Relaxed surfaces of LiMoO2 (R-3m)

Miller indices refer to the conventional cell with roughly a = 2.8 Å, c = 16.1 Å. A slab's termination, or an adsorbate's site, needn't be the most stable one. Unless it was free, the lattice is the bulk crystal's, which may come from another functional.

A (0001) slab with O added as an adsorbate (16 Li, 16 Mo and 33 O atoms), relaxed in RPBE with the first 44 atoms held:
65
Lattice="5.8227 0 0 0 9.7452 0 0 0 25.3758" pbc="T T F"
Li 5.161 0.023 6.156
Li 5.161 4.895 6.156
Li 2.197 4.827 6.251
Li 2.197 9.7 6.251
O 3.704 0.789 6.973
O 4.984 3.231 7.021
O 3.704 5.662 6.973
O 4.984 8.104 7.021
O 0.781 0.803 7.169
O 0.781 5.676 7.169
O 2.077 3.279 7.256
O 2.077 8.151 7.256
Mo 2.441 1.622 8.437
Mo 5.076 1.632 8.422
Mo 2.441 6.495 8.437
Mo 5.076 6.504 8.422
Mo 0.437 4.029 8.47
Mo 3.637 4.032 8.468
Mo 0.437 8.902 8.47
Mo 3.637 8.904 8.468
O 0.787 2.376 9.709
O 2.089 4.834 9.712
O 0.787 7.248 9.709
O 2.089 9.706 9.712
O 4.998 0.003 9.898
O 3.705 2.423 9.885
O 4.998 4.875 9.898
O 3.705 7.295 9.885
Li 0.692 0.811 11.13
Li 3.651 0.808 11.131
Li 0.692 5.683 11.13
Li 3.651 5.68 11.131
Li 2.165 3.265 11.171
Li 5.028 3.268 11.17
Li 2.165 8.137 11.171
Li 5.028 8.14 11.17
O 4.974 1.652 12.416
O 3.681 4.073 12.402
O 4.974 6.525 12.416
O 3.681 8.945 12.402
O 2.069 1.699 12.592
O 0.767 4.114 12.589
O 2.069 6.572 12.592
O 0.767 8.987 12.589
Mo 2.278 4.695 13.835
Mo 4.978 4.729 13.822
Mo 0.622 2.602 13.922
Mo 3.705 2.58 13.884
Mo 3.688 7.442 13.854
Mo 0.616 7.477 13.891
Mo 2.266 9.549 13.865
Mo 4.996 9.583 13.857
O 0.702 0.751 14.831
O 0.678 5.623 14.858
O 3.633 0.826 15.015
O 3.672 5.691 15.072
O 2.162 7.952 15.239
O 2.178 3.164 15.251
O 5.033 8.058 15.319
O 5.038 3.312 15.351
Li 0.842 4.244 16.514
Li 3.192 4.299 16.649
Li 0.798 6.736 16.601
Li 3.103 6.772 16.651
O 1.947 5.503 17.32

A (0001) slab with CO added as an adsorbate (1 C, 16 Li, 16 Mo and 33 O atoms), relaxed in RPBE with the first 44 atoms held:
66
Lattice="5.8227 0 0 0 9.7452 0 0 0 25.3758" pbc="T T F"
Li 5.161 0.023 6.156
Li 5.161 4.895 6.156
Li 2.197 4.827 6.251
Li 2.197 9.7 6.251
O 3.704 0.789 6.973
O 4.984 3.231 7.021
O 3.704 5.662 6.973
O 4.984 8.104 7.021
O 0.781 0.803 7.169
O 0.781 5.676 7.169
O 2.077 3.279 7.256
O 2.077 8.151 7.256
Mo 2.441 1.622 8.437
Mo 5.076 1.632 8.422
Mo 2.441 6.495 8.437
Mo 5.076 6.504 8.422
Mo 0.437 4.029 8.47
Mo 3.637 4.032 8.468
Mo 0.437 8.902 8.47
Mo 3.637 8.904 8.468
O 0.787 2.376 9.709
O 2.089 4.834 9.712
O 0.787 7.248 9.709
O 2.089 9.706 9.712
O 4.998 0.003 9.898
O 3.705 2.423 9.885
O 4.998 4.875 9.898
O 3.705 7.295 9.885
Li 0.692 0.811 11.13
Li 3.651 0.808 11.131
Li 0.692 5.683 11.13
Li 3.651 5.68 11.131
Li 2.165 3.265 11.171
Li 5.028 3.268 11.17
Li 2.165 8.137 11.171
Li 5.028 8.14 11.17
O 4.974 1.652 12.416
O 3.681 4.073 12.402
O 4.974 6.525 12.416
O 3.681 8.945 12.402
O 2.069 1.699 12.592
O 0.767 4.114 12.589
O 2.069 6.572 12.592
O 0.767 8.987 12.589
Mo 2.357 0.009 13.849
Mo 4.997 0.165 13.805
Mo 0.426 2.467 13.844
Mo 5.047 4.909 13.837
Mo 3.654 2.284 13.88
Mo 2.296 5.039 13.87
Mo 0.735 7.122 13.936
Mo 3.401 7.342 13.895
O 0.733 0.804 15.049
O 2.124 3.237 15.018
O 5.029 8.148 14.996
O 0.749 5.548 15.249
O 3.672 0.779 15.306
O 4.936 3.242 15.294
O 3.665 5.765 15.267
O 2.077 8.167 15.299
Li 0.677 3.913 16.089
Li 3.508 4.082 16.1
Li 0.58 8.995 16.077
Li 3.647 8.834 16.247
C 4.443 8.89 18.389
O 4.674 8.944 19.519

A (0001) slab with CO added as an adsorbate (1 C, 16 Li, 16 Mo and 33 O atoms), relaxed in RPBE with the first 44 atoms held:
66
Lattice="5.8227 0 0 0 9.7452 0 0 0 25.3758" pbc="T T F"
Li 5.161 0.023 6.156
Li 5.161 4.895 6.156
Li 2.197 4.827 6.251
Li 2.197 9.7 6.251
O 3.704 0.789 6.973
O 4.984 3.231 7.021
O 3.704 5.662 6.973
O 4.984 8.104 7.021
O 0.781 0.803 7.169
O 0.781 5.676 7.169
O 2.077 3.279 7.256
O 2.077 8.151 7.256
Mo 2.441 1.622 8.437
Mo 5.076 1.632 8.422
Mo 2.441 6.495 8.437
Mo 5.076 6.504 8.422
Mo 0.437 4.029 8.47
Mo 3.637 4.032 8.468
Mo 0.437 8.902 8.47
Mo 3.637 8.904 8.468
O 0.787 2.376 9.709
O 2.089 4.834 9.712
O 0.787 7.248 9.709
O 2.089 9.706 9.712
O 4.998 0.003 9.898
O 3.705 2.423 9.885
O 4.998 4.875 9.898
O 3.705 7.295 9.885
Li 0.692 0.811 11.13
Li 3.651 0.808 11.131
Li 0.692 5.683 11.13
Li 3.651 5.68 11.131
Li 2.165 3.265 11.171
Li 5.028 3.268 11.17
Li 2.165 8.137 11.171
Li 5.028 8.14 11.17
O 4.974 1.652 12.416
O 3.681 4.073 12.402
O 4.974 6.525 12.416
O 3.681 8.945 12.402
O 2.069 1.699 12.592
O 0.767 4.114 12.589
O 2.069 6.572 12.592
O 0.767 8.987 12.589
Mo 5.05 0.032 13.841
Mo 2.356 4.885 13.845
Mo 5.001 5.038 13.807
Mo 0.425 7.343 13.845
Mo 2.298 0.168 13.871
Mo 0.732 2.245 13.935
Mo 3.41 2.465 13.891
Mo 3.656 7.16 13.879
O 5.032 3.277 15.03
O 2.121 8.109 14.984
O 0.736 5.683 15.054
O 0.749 0.669 15.245
O 3.671 0.888 15.259
O 2.077 3.281 15.302
O 3.675 5.657 15.313
O 4.931 8.129 15.288
Li 0.607 4.126 16.03
Li 3.617 3.964 16.133
Li 0.707 8.781 16.14
Li 3.475 8.948 16.207
C 2.61 8.977 18.349
O 2.412 9.062 19.484

A (0001) slab with CO added as an adsorbate (1 C, 16 Li, 16 Mo and 33 O atoms), relaxed in RPBE with the first 44 atoms held:
66
Lattice="5.8227 0 0 0 9.7452 0 0 0 25.3758" pbc="T T F"
Li 5.161 0.023 6.156
Li 5.161 4.895 6.156
Li 2.197 4.827 6.251
Li 2.197 9.7 6.251
O 3.704 0.789 6.973
O 4.984 3.231 7.021
O 3.704 5.662 6.973
O 4.984 8.104 7.021
O 0.781 0.803 7.169
O 0.781 5.676 7.169
O 2.077 3.279 7.256
O 2.077 8.151 7.256
Mo 2.441 1.622 8.437
Mo 5.076 1.632 8.422
Mo 2.441 6.495 8.437
Mo 5.076 6.504 8.422
Mo 0.437 4.029 8.47
Mo 3.637 4.032 8.468
Mo 0.437 8.902 8.47
Mo 3.637 8.904 8.468
O 0.787 2.376 9.709
O 2.089 4.834 9.712
O 0.787 7.248 9.709
O 2.089 9.706 9.712
O 4.998 0.003 9.898
O 3.705 2.423 9.885
O 4.998 4.875 9.898
O 3.705 7.295 9.885
Li 0.692 0.811 11.13
Li 3.651 0.808 11.131
Li 0.692 5.683 11.13
Li 3.651 5.68 11.131
Li 2.165 3.265 11.171
Li 5.028 3.268 11.17
Li 2.165 8.137 11.171
Li 5.028 8.14 11.17
O 4.974 1.652 12.416
O 3.681 4.073 12.402
O 4.974 6.525 12.416
O 3.681 8.945 12.402
O 2.069 1.699 12.592
O 0.767 4.114 12.589
O 2.069 6.572 12.592
O 0.767 8.987 12.589
Mo 2.377 0.03 13.846
Mo 5.005 0.189 13.807
Mo 0.444 2.456 13.842
Mo 5.141 4.852 13.817
Mo 3.398 7.363 13.844
Mo 3.671 2.314 13.867
Mo 2.127 5.033 13.954
Mo 0.717 7.197 13.953
O 4.994 8.209 14.93
O 2.132 3.184 14.969
O 0.731 0.786 15.076
O 3.749 5.735 15.092
O 3.685 0.807 15.31
O 4.953 3.31 15.295
O 2.139 8.229 15.257
C 0.702 6.339 16.014
Li 3.405 4.23 16.158
O 1.404 5.22 16.162
Li 0.588 8.81 16.175
Li 3.669 8.839 16.167
Li 0.726 3.461 16.275
O 0.314 6.971 17.031

A (0001) slab (16 Li, 16 Mo and 32 O atoms), relaxed in RPBE with the first 44 atoms held:
64
Lattice="5.8227 0 0 0 9.7452 0 0 0 25.3758" pbc="T T F"
Li 5.161 0.023 6.156
Li 5.161 4.895 6.156
Li 2.197 4.827 6.251
Li 2.197 9.7 6.251
O 3.704 0.789 6.973
O 4.984 3.231 7.021
O 3.704 5.662 6.973
O 4.984 8.104 7.021
O 0.781 0.803 7.169
O 0.781 5.676 7.169
O 2.077 3.279 7.256
O 2.077 8.151 7.256
Mo 2.441 1.622 8.437
Mo 5.076 1.632 8.422
Mo 2.441 6.495 8.437
Mo 5.076 6.504 8.422
Mo 0.437 4.029 8.47
Mo 3.637 4.032 8.468
Mo 0.437 8.902 8.47
Mo 3.637 8.904 8.468
O 0.787 2.376 9.709
O 2.089 4.834 9.712
O 0.787 7.248 9.709
O 2.089 9.706 9.712
O 4.998 0.003 9.898
O 3.705 2.423 9.885
O 4.998 4.875 9.898
O 3.705 7.295 9.885
Li 0.692 0.811 11.13
Li 3.651 0.808 11.131
Li 0.692 5.683 11.13
Li 3.651 5.68 11.131
Li 2.165 3.265 11.171
Li 5.028 3.268 11.17
Li 2.165 8.137 11.171
Li 5.028 8.14 11.17
O 4.974 1.652 12.416
O 3.681 4.073 12.402
O 4.974 6.525 12.416
O 3.681 8.945 12.402
O 2.069 1.699 12.592
O 0.767 4.114 12.589
O 2.069 6.572 12.592
O 0.767 8.987 12.589
Mo 2.359 0.018 13.845
Mo 4.997 0.163 13.805
Mo 0.424 2.468 13.844
Mo 5.042 4.915 13.837
Mo 3.657 2.292 13.879
Mo 2.306 5.038 13.867
Mo 0.736 7.124 13.934
Mo 3.401 7.341 13.893
O 2.128 3.239 15.019
O 5.028 8.15 15.028
O 0.735 0.814 15.053
O 0.752 5.55 15.247
O 3.677 0.792 15.316
O 4.937 3.247 15.297
O 3.668 5.775 15.272
O 2.076 8.161 15.306
Li 0.601 9.002 16.015
Li 0.681 3.917 16.072
Li 3.508 4.088 16.086
Li 3.617 8.843 16.117

A (0001) slab (16 Li, 16 Mo and 32 O atoms), relaxed in RPBE with the first 44 atoms held:
64
Lattice="5.8227 0 0 0 9.7452 0 0 0 25.3758" pbc="T T F"
Li 5.161 0.023 6.156
Li 5.161 4.895 6.156
Li 2.197 4.827 6.251
Li 2.197 9.7 6.251
O 3.704 0.789 6.973
O 4.984 3.231 7.021
O 3.704 5.662 6.973
O 4.984 8.104 7.021
O 0.781 0.803 7.169
O 0.781 5.676 7.169
O 2.077 3.279 7.256
O 2.077 8.151 7.256
Mo 2.441 1.622 8.437
Mo 5.076 1.632 8.422
Mo 2.441 6.495 8.437
Mo 5.076 6.504 8.422
Mo 0.437 4.029 8.47
Mo 3.637 4.032 8.468
Mo 0.437 8.902 8.47
Mo 3.637 8.904 8.468
O 0.787 2.376 9.709
O 2.089 4.834 9.712
O 0.787 7.248 9.709
O 2.089 9.706 9.712
O 4.998 0.003 9.898
O 3.705 2.423 9.885
O 4.998 4.875 9.898
O 3.705 7.295 9.885
Li 0.692 0.811 11.13
Li 3.651 0.808 11.131
Li 0.692 5.683 11.13
Li 3.651 5.68 11.131
Li 2.165 3.265 11.171
Li 5.028 3.268 11.17
Li 2.165 8.137 11.171
Li 5.028 8.14 11.17
O 4.974 1.652 12.416
O 3.681 4.073 12.402
O 4.974 6.525 12.416
O 3.681 8.945 12.402
O 2.069 1.699 12.592
O 0.767 4.114 12.589
O 2.069 6.572 12.592
O 0.767 8.987 12.589
Mo 4.988 5.052 13.816
Mo 5.226 0.048 13.863
Mo 2.061 0.202 13.916
Mo 0.725 2.325 13.925
Mo 3.398 2.47 13.879
Mo 2.372 4.9 13.85
Mo 3.652 7.194 13.857
Mo 0.437 7.337 13.856
O 5.02 3.298 15.049
O 2.08 8.136 15.038
O 3.638 0.821 15.143
O 0.741 5.679 15.056
O 2.082 3.305 15.306
O 3.674 5.695 15.316
O 4.958 8.154 15.284
O 0.702 0.823 15.382
Li 0.603 4.126 16.035
Li 3.493 8.954 16.046
Li 3.615 4.003 16.118
Li 0.663 8.841 16.116
